Relaxed crystal structures

VFe4As4 (C2/m), relaxed in PBEsol:
{"group": "C2/m", "cell": {"a": 12.644, "b": 3.084, "c": 8.38, "beta": 130.1}, "sites": [["V", "2a", 0, 0, 0], ["Fe", "4i", 0.3131, 0, 0.9142], ["Fe", "4i", 0.4231, 0, 0.7242], ["As", "4i", 0.0828, 0, 0.7803], ["As", "4i", 0.2571, 0, 0.3519]]}

Cr4CoAs4 (I4/m), relaxed in PBEsol:
{"group": "I4/m", "cell": {"a": 8.887, "c": 3.127}, "sites": [["Co", "2a", 0, 0, 0], ["Cr", "8h", 0.305, 0.3815, 0], ["As", "8h", 0.0602, 0.2824, 0]]}

CoV4Te4 (I4/m), relaxed in PBEsol:
{"group": "I4/m", "cell": {"a": 9.232, "c": 4.001}, "sites": [["Co", "2a", 0, 0, 0], ["V", "8h", 0.3374, 0.4058, 0], ["Te", "8h", 0.0681, 0.2762, 0]]}
